Relaxed structures: P42/nmc ZrO2(100) on R-3c LaAlO3(01-12)

3 cells of ZrO2(100) on 2 of LaAlO3(01-12), with [001] along [01-1-1]; the film is strained by +2.7% and −0.8% in the plane and +0.2% along its normal. The learned potential PET-MAD placed the film on the substrate, for up to three pairs of terminations. DFT then relaxed up to 6 Å on each side of the interface, with the rest of the substrate held and the rest of the film rigid, and the same atoms of each slab alone.

The strained slab of P42/nmc ZrO2(100) alone (66 O and 33 Zr atoms), relaxed in r2SCAN+rVV10:
99
Lattice="5.3394 0 0 0 10.6992 0 0 0 32" pbc="T T F"
O 1.315 1.501 6.885
O 1.315 5.067 6.886
O 1.315 8.633 6.885
O 3.807 1.501 6.953
O 3.807 5.067 6.953
O 3.807 8.633 6.953
Zr 2.469 3.284 7.243
Zr 2.469 6.85 7.243
Zr 2.469 10.416 7.243
Zr 5.203 1.501 8.461
Zr 5.203 5.067 8.461
Zr 5.203 8.633 8.461
O 1.07 3.284 8.729
O 1.07 6.85 8.729
O 1.07 10.417 8.729
O 3.8 3.284 8.777
O 3.8 6.85 8.777
O 3.8 10.416 8.777
O 4.716 1.501 10.551
O 4.716 5.067 10.551
O 4.716 8.634 10.551
O 2.064 1.5 10.708
Zr 3.025 3.284 10.721
O 2.064 5.067 10.708
Zr 3.025 6.85 10.721
O 2.064 8.633 10.708
Zr 3.025 10.416 10.721
Zr 0.424 1.5 12.396
O 1.454 3.284 12.395
O 4.121 3.285 12.396
Zr 0.424 5.066 12.396
O 1.454 6.85 12.395
O 4.121 6.852 12.396
Zr 0.424 8.633 12.396
O 1.454 10.417 12.395
O 4.121 10.418 12.396
O 2.072 1.495 14.197
O 4.745 1.492 14.198
Zr 3.105 3.279 14.199
O 2.072 5.061 14.197
O 4.745 5.058 14.198
Zr 3.105 6.845 14.199
O 2.072 8.628 14.197
O 4.745 8.625 14.198
Zr 3.105 10.412 14.199
Zr 0.424 1.5 16
O 1.454 3.284 16
O 4.121 3.285 16
Zr 0.424 5.066 16
O 1.454 6.85 16
O 4.121 6.852 16
Zr 0.424 8.633 16
O 1.454 10.417 16
O 4.121 10.418 16
O 2.072 1.495 17.801
O 4.745 1.492 17.802
Zr 3.105 3.279 17.803
O 2.072 5.061 17.801
O 4.745 5.058 17.802
Zr 3.105 6.845 17.803
O 2.072 8.628 17.801
O 4.745 8.625 17.802
Zr 3.105 10.412 17.803
Zr 0.424 1.5 19.605
O 1.454 3.284 19.604
O 4.121 3.285 19.604
Zr 0.424 5.066 19.605
O 1.454 6.85 19.604
O 4.121 6.852 19.604
Zr 0.424 8.633 19.605
O 1.454 10.417 19.604
O 4.121 10.418 19.604
O 2.063 1.501 21.288
Zr 3.026 3.285 21.273
O 2.063 5.067 21.288
Zr 3.026 6.851 21.273
O 2.063 8.634 21.288
Zr 3.026 10.417 21.273
O 4.718 1.501 21.449
O 4.718 5.068 21.449
O 4.718 8.634 21.449
O 3.775 3.284 23.218
O 3.775 6.85 23.218
O 3.775 10.417 23.218
O 1.043 3.282 23.29
O 1.043 6.849 23.29
O 1.043 10.415 23.29
Zr 5.195 1.499 23.549
Zr 5.195 5.065 23.549
Zr 5.195 8.632 23.549
Zr 2.465 3.283 24.764
Zr 2.465 6.85 24.764
Zr 2.465 10.416 24.764
O 1.323 1.499 25.129
O 3.807 1.502 25.062
O 1.323 5.066 25.129
O 3.807 5.069 25.062
O 1.323 8.632 25.129
O 3.807 8.635 25.062
